Relaxed structures: Ccce AuSn4(010) on Im-3m W(100)

1 cell of AuSn4(010) on 4 of W(100), with [100] along [001]; the film is strained by −3.0% and −3.3% in the plane and +3.7% along its normal. The learned potential PET-MAD placed the film on the substrate, for up to three pairs of terminations. DFT then relaxed up to 6 Å on each side of the interface, with the rest of the substrate held and the rest of the film rigid, and the same atoms of each slab alone.

The interface (4 Au, 16 Sn and 32 W atoms), relaxed in r2SCAN+rVV10:
52
Lattice="6.3177 0 0 0 6.3177 0 0 0 38.4" pbc="T T F"
W 1.586 1.579 7.698
W 4.745 1.579 7.698
W 1.586 4.738 7.698
W 4.745 4.738 7.698
W 0.002 0.001 9.093
W 3.161 0.001 9.093
W 0.002 3.159 9.093
W 3.161 3.159 9.093
W 1.58 1.579 10.744
W 4.739 1.579 10.744
W 1.58 4.738 10.744
W 4.739 4.738 10.744
W 0 0 12.287
W 3.159 0 12.287
W 0 3.159 12.287
W 3.159 3.159 12.287
W 1.58 1.58 13.883
W 4.738 1.58 13.874
W 1.58 4.738 13.896
W 4.739 4.737 13.882
W 0.004 3.173 15.441
W 3.148 3.159 15.445
W 0.015 6.317 15.439
W 3.156 6.304 15.437
W 1.578 1.577 17.046
W 4.745 1.58 16.974
W 4.741 4.741 17.031
W 1.581 4.738 17.116
W 3.319 0.031 18.524
W 6.26 0.167 18.549
W 6.144 3.144 18.546
W 3.228 2.96 18.563
Au 1.611 4.748 20.022
Sn 2.814 0.817 21.158
Sn 0.44 2.379 21.165
Sn 3.917 3.648 21.219
Sn 5.675 5.877 21.263
Sn 3.708 0.549 23.995
Sn 5.838 2.606 24
Sn 2.688 3.703 23.967
Sn 0.555 5.755 23.994
Au 1.612 1.575 25.576
Au 4.769 4.734 25.567
Sn 5.85 0.518 27.246
Sn 3.692 2.632 27.24
Sn 0.523 3.67 27.195
Sn 2.699 5.801 27.189
Sn 0.628 0.254 30.012
Sn 2.602 2.915 30.005
Sn 6.136 3.765 30.07
Sn 3.409 5.714 30.062
Au 4.77 1.582 30.67

The strained slab of Ccce AuSn4(010) alone (4 Au and 16 Sn atoms), relaxed in r2SCAN+rVV10:
20
Lattice="6.3177 0 0 0 6.3177 0 0 0 24" pbc="T T F"
Au 1.64 4.729 6.879
Sn 3.232 0.35 7.6
Sn 0.049 2.791 7.607
Sn 3.56 3.154 7.669
Sn 6.039 6.303 7.671
Sn 2.679 3.684 10.44
Sn 0.593 5.77 10.443
Sn 3.741 0.517 10.476
Sn 5.851 2.618 10.482
Au 1.638 1.568 12.01
Au 4.794 4.726 12.001
Sn 0.549 3.662 13.629
Sn 2.725 5.794 13.623
Sn 5.876 0.51 13.68
Sn 3.718 2.624 13.674
Sn 0.654 0.246 16.446
Sn 2.628 2.907 16.439
Sn 6.162 3.757 16.505
Sn 3.435 5.706 16.496
Au 4.796 1.574 17.104
